Relaxed crystal structures

Cs2LiDyCl6 (Fm-3m), relaxed in r2SCAN+rVV10:
{"group": "Fm-3m", "cell": {"a": 10.374}, "sites": [["Cs", "8c", 0.25, 0.25, 0.25], ["Li", "4a", 0, 0, 0], ["Dy", "4b", 0.5, 0.5, 0.5], ["Cl", "24e", 0.2474, 0, 0]]}

Rb2LiDyCl6 (I4/m), relaxed in r2SCAN+rVV10:
{"group": "I4/m", "cell": {"a": 7.176, "c": 10.401}, "sites": [["Rb", "4d", 0, 0.5, 0.25], ["Li", "2a", 0, 0, 0], ["Dy", "2b", 0, 0, 0.5], ["Cl", "4e", 0, 0, 0.2481], ["Cl", "8h", 0.208, 0.2828, 0]]}

Na2LiDyCl6 (R3), relaxed in r2SCAN+rVV10:
{"group": "R3", "cell": {"a": 6.675, "c": 19.03}, "sites": [["Dy", "3a", 0, 0, 0], ["Li", "3a", 0, 0, 0.325], ["Na", "3a", 0, 0, 0.5048], ["Na", "3a", 0, 0, 0.685], ["Cl", "9b", 0.3072, -0.0325, 0.0786], ["Cl", "9b", -0.3342, 0.0002, -0.0741]]}

Na2LiDyCl6 (R3), relaxed in r2SCAN+rVV10:
{"group": "R3", "cell": {"a": 6.733, "c": 18.098}, "sites": [["Dy", "3a", 0, 0, 0], ["Li", "3a", 0, 0, 0.1941], ["Na", "3a", 0, 0, 0.4958], ["Na", "3a", 0, 0, 0.6912], ["Cl", "9b", 0.3002, 0.0064, 0.0957], ["Cl", "9b", -0.3366, 0.0047, -0.0725]]}

NaLi2DyI6 (C2), relaxed in r2SCAN+rVV10:
{"group": "C2", "cell": {"a": 7.771, "b": 13.399, "c": 7.568, "beta": 112.08}, "sites": [["Dy", "2a", 0, 0.3333, 0], ["Na", "2a", 0, 0.676, 0], ["Li", "4c", 0.1312, 0.0051, 0.3405], ["I", "4c", -0.2523, 0.0012, 0.2535], ["I", "4c", 0.2732, -0.1624, 0.2449], ["I", "4c", 0.2577, 0.1821, 0.2547]]}

K2LiDyCl6 (R3), relaxed in r2SCAN+rVV10:
{"group": "R3", "cell": {"a": 6.935, "c": 20.235}, "sites": [["Dy", "3a", 0, 0, 0], ["K", "3a", 0, 0, 0.1964], ["K", "3a", 0, 0, 0.4807], ["Li", "3a", 0, 0, 0.6791], ["Cl", "9b", 0.3271, 0.0538, 0.0799], ["Cl", "9b", -0.2843, 0.0586, -0.0705]]}

K2LiDyBr6 (R3), relaxed in r2SCAN+rVV10:
{"group": "R3", "cell": {"a": 7.665, "c": 19.476}, "sites": [["Dy", "3a", 0, 0, 0], ["Li", "3a", 0, 0, 0.1883], ["K", "3a", 0, 0, 0.4955], ["K", "3a", 0, 0, 0.6908], ["Br", "9b", 0.2772, 0.0055, 0.0957], ["Br", "9b", -0.3233, -0.0169, -0.0721]]}

LiAg2DyCl6 (R3), relaxed in r2SCAN+rVV10:
{"group": "R3", "cell": {"a": 6.66, "c": 18.176}, "sites": [["Dy", "3a", 0, 0, 0], ["Li", "3a", 0, 0, 0.1931], ["Ag", "3a", 0, 0, 0.4977], ["Ag", "3a", 0, 0, 0.6883], ["Cl", "9b", 0.3038, 0.0041, 0.0954], ["Cl", "9b", -0.3402, -0.0045, -0.0743]]}

KLi2DyI6 (R3), relaxed in r2SCAN+rVV10:
{"group": "R3", "cell": {"a": 7.79, "c": 21.2}, "sites": [["Dy", "3a", 0, 0, 0], ["K", "3a", 0, 0, 0.1985], ["Li", "3a", 0, 0, 0.4805], ["Li", "3a", 0, 0, 0.6752], ["I", "9b", 0.3193, -0.0091, 0.0812], ["I", "9b", -0.2706, 0.0732, -0.0817]]}

Na2LiDyCl6 (R3), relaxed in r2SCAN:
{"group": "R3", "cell": {"a": 6.794, "c": 18.249}, "sites": [["Dy", "3a", 0, 0, 0], ["Li", "3a", 0, 0, 0.194], ["Na", "3a", 0, 0, 0.4954], ["Na", "3a", 0, 0, 0.692], ["Cl", "9b", 0.2976, 0.0051, 0.0951], ["Cl", "9b", -0.3333, 0.0061, -0.0722]]}
